Relaxed structures from a DFT study of SiHCl3 adsorbed on Mo(110)

They can include metastable forms and reference structures, such as a clean host or a free molecule. Learned potentials proposed many of the starting structures, and made any amorphous part.

A slab (Cl3HMo64Si), relaxed in rev-vdW-DF2 with the first 32 atoms held:
69
Lattice="10.9074 0 0 -3.6358 10.2836 0 0 0 25" pbc="T T F"
Mo 0 0 6
Mo 2.727 0 6
Mo 5.454 0 6
Mo 8.181 0 6
Mo -0.909 2.571 6
Mo 1.818 2.571 6
Mo 4.545 2.571 6
Mo 7.272 2.571 6
Mo -1.818 5.142 6
Mo 0.909 5.142 6
Mo 3.636 5.142 6
Mo 6.363 5.142 6
Mo -2.727 7.713 6
Mo 0 7.713 6
Mo 2.727 7.713 6
Mo 5.454 7.713 6
Mo 0.909 1.285 8.226
Mo 3.636 1.285 8.226
Mo 6.363 1.285 8.226
Mo 9.089 1.285 8.226
Mo 0 3.856 8.226
Mo 2.727 3.856 8.226
Mo 5.454 3.856 8.226
Mo 8.181 3.856 8.226
Mo -0.909 6.427 8.226
Mo 1.818 6.427 8.226
Mo 4.545 6.427 8.226
Mo 7.272 6.427 8.226
Mo -1.818 8.998 8.226
Mo 0.909 8.998 8.226
Mo 3.636 8.998 8.226
Mo 6.363 8.998 8.226
Mo 0 0 10.47
Mo 2.726 0 10.458
Mo 5.455 0.001 10.454
Mo -0.908 2.575 10.466
Mo 1.82 2.572 10.465
Mo 4.538 2.577 10.464
Mo 7.271 2.571 10.456
Mo 0.917 5.139 10.472
Mo 3.628 5.148 10.476
Mo 6.355 5.146 10.464
Mo 9.088 5.141 10.454
Mo -2.727 7.714 10.458
Mo 0.005 7.71 10.459
Mo 2.732 7.706 10.472
Mo 5.454 7.711 10.465
Mo 4.542 10.281 10.466
Mo 0.902 1.272 12.601
Mo 3.637 1.264 12.585
Mo 6.362 1.285 12.604
Mo 9.084 1.289 12.606
Mo -0.022 3.843 12.586
Mo 5.481 3.837 12.569
Mo 8.18 3.857 12.604
Mo -0.933 6.427 12.582
Mo 1.801 6.439 12.636
Mo 7.292 6.434 12.585
Mo -1.816 8.997 12.604
Mo 0.901 9.021 12.582
Mo 3.641 9.024 12.586
Mo 6.373 9.01 12.601
Mo 2.718 3.841 12.657
Mo 4.556 6.441 12.657
Cl 2.834 3.63 15.392
Cl 4.793 6.401 15.393
Cl 1.446 6.69 15.418
Si 3.036 5.565 16.091
H 3.061 5.547 17.57

A slab (Cl3HMo64Si), relaxed in rev-vdW-DF2 with the first 32 atoms held:
69
Lattice="10.9074 0 0 -3.6358 10.2836 0 0 0 25" pbc="T T F"
Mo 0 0 6
Mo 2.727 0 6
Mo 5.454 0 6
Mo 8.181 0 6
Mo -0.909 2.571 6
Mo 1.818 2.571 6
Mo 4.545 2.571 6
Mo 7.272 2.571 6
Mo -1.818 5.142 6
Mo 0.909 5.142 6
Mo 3.636 5.142 6
Mo 6.363 5.142 6
Mo -2.727 7.713 6
Mo 0 7.713 6
Mo 2.727 7.713 6
Mo 5.454 7.713 6
Mo 0.909 1.285 8.226
Mo 3.636 1.285 8.226
Mo 6.363 1.285 8.226
Mo 9.089 1.285 8.226
Mo 0 3.856 8.226
Mo 2.727 3.856 8.226
Mo 5.454 3.856 8.226
Mo 8.181 3.856 8.226
Mo -0.909 6.427 8.226
Mo 1.818 6.427 8.226
Mo 4.545 6.427 8.226
Mo 7.272 6.427 8.226
Mo -1.818 8.998 8.226
Mo 0.909 8.998 8.226
Mo 3.636 8.998 8.226
Mo 6.363 8.998 8.226
Mo 2.728 0.001 10.458
Mo 5.454 0 10.47
Mo 8.183 0.003 10.466
Mo 10.906 -0.001 10.454
Mo 1.813 2.575 10.459
Mo 4.545 2.57 10.458
Mo 7.272 2.573 10.465
Mo 9.993 2.578 10.473
Mo -1.81 5.136 10.476
Mo 0.9 5.145 10.472
Mo 3.637 5.143 10.454
Mo 6.37 5.138 10.464
Mo -2.72 7.708 10.464
Mo -0.002 7.712 10.465
Mo 2.725 7.709 10.466
Mo 5.454 7.713 10.456
Mo 0.916 1.264 12.583
Mo 3.634 1.287 12.604
Mo 6.353 1.274 12.601
Mo 9.084 1.261 12.586
Mo 0.016 3.845 12.637
Mo 5.433 3.85 12.584
Mo 2.75 3.858 12.583
Mo 1.84 6.441 12.586
Mo 4.545 6.427 12.604
Mo 7.245 6.447 12.568
Mo -1.819 9.021 12.584
Mo 0.917 9.012 12.601
Mo 3.641 8.995 12.606
Mo 6.363 8.998 12.603
Mo 8.169 3.844 12.657
Mo -0.9 6.443 12.656
Cl 0.362 3.606 15.431
Cl 7.923 3.893 15.389
Cl -1.025 6.667 15.384
Si -1.231 4.734 16.09
H -1.265 4.764 17.568

A slab (Cl3HMo64Si), relaxed in rev-vdW-DF2 with the first 32 atoms held:
69
Lattice="10.9074 0 0 -3.6358 10.2836 0 0 0 25" pbc="T T F"
Mo 0 0 6
Mo 2.727 0 6
Mo 5.454 0 6
Mo 8.181 0 6
Mo -0.909 2.571 6
Mo 1.818 2.571 6
Mo 4.545 2.571 6
Mo 7.272 2.571 6
Mo -1.818 5.142 6
Mo 0.909 5.142 6
Mo 3.636 5.142 6
Mo 6.363 5.142 6
Mo -2.727 7.713 6
Mo 0 7.713 6
Mo 2.727 7.713 6
Mo 5.454 7.713 6
Mo 0.909 1.285 8.226
Mo 3.636 1.285 8.226
Mo 6.363 1.285 8.226
Mo 9.089 1.285 8.226
Mo 0 3.856 8.226
Mo 2.727 3.856 8.226
Mo 5.454 3.856 8.226
Mo 8.181 3.856 8.226
Mo -0.909 6.427 8.226
Mo 1.818 6.427 8.226
Mo 4.545 6.427 8.226
Mo 7.272 6.427 8.226
Mo -1.818 8.998 8.226
Mo 0.909 8.998 8.226
Mo 3.636 8.998 8.226
Mo 6.363 8.998 8.226
Mo 0.017 0.009 10.426
Mo 7.289 2.594 10.424
Mo 3.628 5.126 10.426
Mo 9.094 5.124 10.438
Mo -0.019 7.692 10.445
Mo 1.834 10.279 10.447
Mo -0.898 2.565 10.463
Mo 1.83 2.557 10.467
Mo 4.547 2.577 10.475
Mo 0.907 5.134 10.462
Mo 6.349 5.154 10.475
Mo 2.728 7.714 10.489
Mo 5.436 7.726 10.476
Mo 8.175 7.712 10.481
Mo -0.895 10.269 10.491
Mo 4.556 10.277 10.479
Mo 0.942 1.273 12.614
Mo 6.423 1.344 12.621
Mo 9.15 1.26 12.58
Mo 2.748 3.836 12.607
Mo 8.21 3.842 12.598
Mo -0.006 3.873 12.611
Mo 5.404 3.92 12.614
Mo -0.861 6.384 12.62
Mo 1.886 6.353 12.589
Mo 7.317 6.365 12.573
Mo -1.949 9.056 12.645
Mo 3.65 1.286 12.665
Mo 4.549 6.433 12.655
Mo 0.882 8.924 12.689
Mo 3.537 9.047 12.745
Mo 6.36 8.977 12.653
H 6.743 2.986 13.687
Si 5.51 0.047 14.446
Cl -0.707 8.018 14.52
Cl 4.962 8.063 14.574
Cl 1.742 10.28 16.513

A slab (Cl3HMo64Si), relaxed in rev-vdW-DF2 with the first 32 atoms held:
69
Lattice="10.9074 0 0 -3.6358 10.2836 0 0 0 25" pbc="T T F"
Mo 0 0 6
Mo 2.727 0 6
Mo 5.454 0 6
Mo 8.181 0 6
Mo -0.909 2.571 6
Mo 1.818 2.571 6
Mo 4.545 2.571 6
Mo 7.272 2.571 6
Mo -1.818 5.142 6
Mo 0.909 5.142 6
Mo 3.636 5.142 6
Mo 6.363 5.142 6
Mo -2.727 7.713 6
Mo 0 7.713 6
Mo 2.727 7.713 6
Mo 5.454 7.713 6
Mo 0.909 1.285 8.226
Mo 3.636 1.285 8.226
Mo 6.363 1.285 8.226
Mo 9.089 1.285 8.226
Mo 0 3.856 8.226
Mo 2.727 3.856 8.226
Mo 5.454 3.856 8.226
Mo 8.181 3.856 8.226
Mo -0.909 6.427 8.226
Mo 1.818 6.427 8.226
Mo 4.545 6.427 8.226
Mo 7.272 6.427 8.226
Mo -1.818 8.998 8.226
Mo 0.909 8.998 8.226
Mo 3.636 8.998 8.226
Mo 6.363 8.998 8.226
Mo 5.445 0.006 10.476
Mo 8.173 0.005 10.464
Mo -0.909 2.572 10.458
Mo 1.823 2.568 10.459
Mo 4.55 2.564 10.472
Mo 7.271 2.569 10.465
Mo -1.818 5.142 10.47
Mo 0.908 5.142 10.458
Mo 3.636 5.144 10.454
Mo 6.36 5.139 10.466
Mo -2.726 7.716 10.466
Mo 0.002 7.714 10.465
Mo 2.72 7.718 10.464
Mo 5.454 7.713 10.456
Mo -0.901 10.281 10.472
Mo 7.27 10.282 10.454
Mo 0.885 1.285 12.583
Mo 3.618 1.298 12.636
Mo 9.11 1.292 12.584
Mo 0.001 3.856 12.604
Mo 2.719 3.88 12.583
Mo 5.459 3.882 12.586
Mo 8.19 3.868 12.601
Mo -0.917 6.414 12.601
Mo 1.819 6.406 12.585
Mo 4.544 6.428 12.604
Mo 7.266 6.431 12.606
Mo -1.84 8.985 12.586
Mo 3.663 8.979 12.569
Mo 6.362 8.999 12.604
Mo 6.374 1.299 12.656
Mo 0.9 8.983 12.656
Cl 6.614 1.259 15.392
Cl 3.266 1.547 15.416
Cl 1.02 8.773 15.393
Si 4.857 0.424 16.092
H 4.884 0.405 17.57

A slab (Cl3HMo64Si), relaxed in rev-vdW-DF2 with the first 32 atoms held:
69
Lattice="10.9074 0 0 -3.6358 10.2836 0 0 0 25" pbc="T T F"
Mo 0 0 6
Mo 2.727 0 6
Mo 5.454 0 6
Mo 8.181 0 6
Mo -0.909 2.571 6
Mo 1.818 2.571 6
Mo 4.545 2.571 6
Mo 7.272 2.571 6
Mo -1.818 5.142 6
Mo 0.909 5.142 6
Mo 3.636 5.142 6
Mo 6.363 5.142 6
Mo -2.727 7.713 6
Mo 0 7.713 6
Mo 2.727 7.713 6
Mo 5.454 7.713 6
Mo 0.909 1.285 8.226
Mo 3.636 1.285 8.226
Mo 6.363 1.285 8.226
Mo 9.089 1.285 8.226
Mo 0 3.856 8.226
Mo 2.727 3.856 8.226
Mo 5.454 3.856 8.226
Mo 8.181 3.856 8.226
Mo -0.909 6.427 8.226
Mo 1.818 6.427 8.226
Mo 4.545 6.427 8.226
Mo 7.272 6.427 8.226
Mo -1.818 8.998 8.226
Mo 0.909 8.998 8.226
Mo 3.636 8.998 8.226
Mo 6.363 8.998 8.226
Mo 0.001 0 10.458
Mo 2.727 0 10.47
Mo 5.457 0.003 10.466
Mo 1.818 2.57 10.458
Mo 4.545 2.573 10.465
Mo 7.266 2.578 10.472
Mo 9.993 2.575 10.459
Mo 0.91 5.143 10.455
Mo 3.643 5.137 10.464
Mo 6.371 5.136 10.476
Mo 9.081 5.145 10.472
Mo -0.002 7.709 10.466
Mo 2.726 7.713 10.456
Mo 5.46 7.708 10.464
Mo 8.179 7.712 10.465
Mo 4.544 10.282 10.454
Mo 0.907 1.287 12.604
Mo 3.626 1.274 12.601
Mo 6.357 1.261 12.586
Mo 9.096 1.263 12.583
Mo 2.706 3.85 12.584
Mo 8.197 3.845 12.636
Mo 0.023 3.857 12.583
Mo -0.887 6.441 12.586
Mo 1.818 6.427 12.603
Mo 4.518 6.447 12.568
Mo -1.81 9.012 12.601
Mo 0.914 8.995 12.606
Mo 3.636 8.998 12.603
Mo 6.362 9.021 12.584
Mo 5.441 3.844 12.656
Mo 7.28 6.443 12.656
Cl 8.54 3.602 15.421
Cl 5.195 3.891 15.391
Cl 7.154 6.66 15.39
Si 6.95 4.727 16.093
H 6.92 4.749 17.572
